Relaxed crystal structures

MgNb2Ru3 (P4/mmm), relaxed in r2SCAN:
{"group": "P4/mmm", "cell": {"a": 3.153, "c": 9.445}, "sites": [["Mg", "1a", 0, 0, 0], ["Nb", "2g", 0, 0, 0.3259], ["Ru", "1d", 0.5, 0.5, 0.5], ["Ru", "2h", 0.5, 0.5, 0.1794]]}

MgNb2Ru3 (P-3m1), relaxed in r2SCAN:
{"group": "P-3m1", "cell": {"a": 4.419, "c": 5.438}, "sites": [["Mg", "1a", 0, 0, 0], ["Nb", "2d", "1/3", "2/3", 0.3201], ["Ru", "1b", 0, 0, 0.5], ["Ru", "2d", "1/3", "2/3", 0.8234]]}

Nb2TcOs (Fm-3m), relaxed in r2SCAN:
{"group": "Fm-3m", "cell": {"a": 6.347}, "sites": [["Nb", "8c", 0.25, 0.25, 0.25], ["Tc", "4a", 0, 0, 0], ["Os", "4b", 0.5, 0.5, 0.5]]}

Nb2ReOs (Fm-3m), relaxed in r2SCAN:
{"group": "Fm-3m", "cell": {"a": 6.363}, "sites": [["Nb", "8c", 0.25, 0.25, 0.25], ["Re", "4a", 0, 0, 0], ["Os", "4b", 0.5, 0.5, 0.5]]}
